Relaxed structures: Ge/In0.125Ga0.875As on GaAs(110)

Each layer is strained to the substrate's lattice, and an alloy is one quasirandom cell.

A superlattice of the two layers (As32Ga28Ge64In4), relaxed in r2SCAN:
128
Lattice="7.9917 0 0 0 11.302 0 0 0 32.222" pbc="T T T"
Ge 5.993 4.266 0.943
Ge 1.997 9.912 0.946
Ge 7.976 -0.001 1.039
Ge 4.017 5.713 1.028
Ge 7.971 5.711 1.021
Ge 5.996 9.88 0.978
Ge 4.013 11.3 1.016
Ge 1.998 4.353 1.061
Ge 0 1.506 2.977
Ge 3.997 1.503 2.966
Ge 1.999 2.922 3.026
Ge 5.993 2.92 2.986
Ge 4.005 7.165 2.997
Ge 7.983 7.165 2.994
Ge 1.999 8.567 2.988
Ge 5.994 8.572 3.028
Ge 0.004 0.094 4.979
Ge 3.993 0.093 4.979
Ge 1.999 4.316 5.027
Ge 5.993 4.32 4.995
Ge 0.002 5.731 4.984
Ge 3.994 5.731 4.984
Ge 1.998 9.975 4.992
Ge 5.994 9.989 5.012
Ge 0.002 1.504 6.978
Ge 3.994 1.501 6.988
Ge 1.999 2.914 7.021
Ge 5.993 2.914 6.998
Ge -0.001 7.148 6.985
Ge 3.997 7.149 6.981
Ge 1.999 8.563 6.995
Ge 5.993 8.565 7.002
Ge -0.001 0.086 8.965
Ge 3.996 0.085 8.988
Ge 1.999 4.328 9.013
Ge 5.993 4.325 9.002
Ge -0.001 5.74 8.992
Ge 3.996 5.742 8.985
Ge 1.996 9.976 8.997
Ge 5.995 9.976 9.002
Ge 0 1.489 10.961
Ge 3.995 1.493 10.993
Ge 1.996 2.906 11.004
Ge 5.995 2.906 11.003
Ge 3.996 7.166 10.974
Ge 7.991 7.152 10.994
Ge 1.994 8.57 11.007
Ge 5.997 8.57 11.007
Ge 3.996 0.092 13.002
Ge 7.991 0.094 12.962
Ge 2.008 4.346 12.983
Ge 5.984 4.343 12.992
Ge -0.001 5.746 12.998
Ge 3.996 5.752 12.958
Ge 1.998 9.978 13.02
Ge 5.993 9.979 13.016
Ge 0.002 1.53 14.921
Ge 2.02 2.886 14.941
Ge 3.994 1.442 15.041
Ge 5.973 2.885 14.961
Ge 3.996 7.055 15.013
Ge 7.991 7.087 15.044
Ge 2.014 8.477 14.973
Ge 5.978 8.479 14.966
In 0.002 0.003 16.979
As 1.996 4.186 17.018
Ga 0 5.625 16.999
Ga 3.995 5.62 16.99
As 5.909 9.779 17.035
Ga 3.992 11.281 17.001
As 5.994 4.188 17.051
As 2.082 9.768 17.053
Ga 2.014 2.758 19.021
As 4.004 6.961 19.048
As 7.983 6.985 19.042
Ga 5.979 8.368 19.03
As 3.996 1.317 19.067
Ga 5.977 2.758 19.068
Ga 2.012 8.364 19.062
As 0 1.397 19.158
As 2.006 4.261 20.932
As 5.992 9.762 21.039
As 5.976 4.177 21.068
Ga 4.01 5.604 21.059
Ga 7.97 5.603 21.058
As 1.998 9.793 21.066
Ga 4.011 11.19 21.064
Ga 7.975 11.19 21.064
As 7.901 1.316 23.015
In 2.019 2.775 23.045
As 4.085 1.234 23.1
Ga 5.974 2.762 23.072
As 3.993 6.949 23.092
As 0 6.971 23.099
Ga 2.01 8.372 23.075
Ga 5.98 8.366 23.069
As 5.993 4.145 25.11
Ga 4.01 5.586 25.143
Ga 7.975 5.59 25.135
As 2.085 9.716 25.115
As 5.91 9.694 25.12
Ga 4.011 11.189 25.14
As 1.996 4.221 25.191
In 7.981 11.216 25.174
As 3.999 1.327 27.141
As 7.98 6.991 27.143
Ga 2.015 8.366 27.146
Ga 5.98 8.368 27.144
Ga 2.02 2.78 27.155
Ga 5.977 2.778 27.154
As 4.01 6.962 27.171
As 0.003 1.419 27.283
As 2.006 4.24 29.086
Ga 7.975 5.586 29.149
As 1.999 9.795 29.139
As 5.996 9.771 29.132
Ga 4.012 11.187 29.136
As 5.985 4.159 29.171
Ga 4.012 5.591 29.183
Ga 7.979 11.188 29.185
As 4.082 1.279 31.153
As 7.907 1.278 31.19
In 1.999 2.808 31.236
Ga 5.994 2.791 31.213
As 0.001 7.023 31.159
As 3.995 7.035 31.176
Ga 1.995 8.463 31.203
Ga 5.997 8.46 31.212
